Relaxed point defects in Hg5Cd5Te2S8 (P21)

Each is one defect in a periodic cell, named by the atoms that it adds and removes. Nearby atoms may have rearranged, and its site needn't be the most stable one. Unless it was free, the lattice is the bulk crystal's, which may come from another functional.

One Cd vacancy (Cd19Hg20S32Te8), relaxed in r2SCAN:
79
Lattice="3.6787 6.9593 -10.6434 7.3575 0 -21.2868 -14.7701 0 -0.008" pbc="T T T"
S 2.549 6.124 -29.774
Te 9.695 6.202 -29.644
Hg -2.401 6.895 -29.558
S 5.902 6.077 -27.573
S -0.998 6.14 -27.49
S -4.75 6.183 -25.896
Hg -4.799 3.592 -25.677
Cd 2.507 3.446 -25.47
S 2.935 5.993 -25.034
S 4.821 6.174 -24.139
Hg 5.73 3.77 -23.714
Hg -5.299 6.787 -23.6
S 1.122 2.629 -23.477
S -1.177 6.165 -23.488
Te -6.326 2.854 -23.445
Cd -1.258 3.59 -23.398
Hg 4.497 6.79 -21.63
Te 4.798 2.584 -21.351
Hg -2.193 0.073 -21.326
Hg 2.153 3.474 -21.251
S -2.299 2.67 -21.238
S 2.078 6.067 -21.179
Hg -4.816 3.22 -21.081
Te -4.727 6.066 -21.064
Te 6.079 6.069 -19.343
Cd 1.324 0.025 -19.094
S 1.14 2.604 -19.083
Cd -1.198 3.615 -19.109
Hg 6.276 3.254 -19.047
S -1.178 6.174 -19.001
S -6.041 2.574 -18.93
Cd -2.515 0.318 -17.43
Cd 2.387 3.614 -17.054
S -2.494 2.772 -17.046
S 2.405 6.161 -17.01
Hg 4.289 0.379 -16.863
S 4.859 2.792 -16.931
Cd -4.908 3.654 -16.919
S -4.878 6.209 -16.895
S 1.061 2.519 -15.217
S -8.562 6.193 -14.972
Cd -6.054 0.168 -14.922
S -6.108 2.72 -14.867
Cd -1.196 3.552 -14.924
S -1.281 6.134 -14.89
Hg -8.564 3.629 -14.799
Hg 2.034 3.428 -13.179
S 2.383 6.017 -12.983
S -2.503 2.632 -12.881
Cd -4.896 3.54 -12.763
S -4.855 6.112 -12.837
Cd -2.454 0.07 -12.718
Te -9.984 2.465 -12.747
Hg 1.188 6.698 -10.858
Te 1.16 2.609 -10.662
Hg -1.477 3.573 -10.685
S -1.369 6.146 -10.68
Te -8.541 6.17 -10.682
Hg -5.78 0.109 -10.597
S -5.961 2.689 -10.585
Hg -8.467 3.35 -10.583
S -2.503 2.687 -8.488
Cd -2.469 0.148 -8.389
Hg 2.595 3.43 -8.357
Cd -4.898 3.543 -8.41
S -9.69 2.768 -8.326
Hg -9.883 0.249 -8.236
Cd -1.139 3.598 -6.498
Hg 1.154 0.042 -6.381
Cd -6.138 0.109 -6.322
S 1.219 2.62 -6.334
S -6.087 2.695 -6.313
Cd -8.474 3.557 -6.232
S -2.505 2.561 -4.524
Cd -2.553 0.03 -4.321
Cd -9.834 0.1 -4.19
S -9.759 2.673 -4.215
Hg -13.706 0.045 -2.344
Cd -6.144 0.067 -2.162
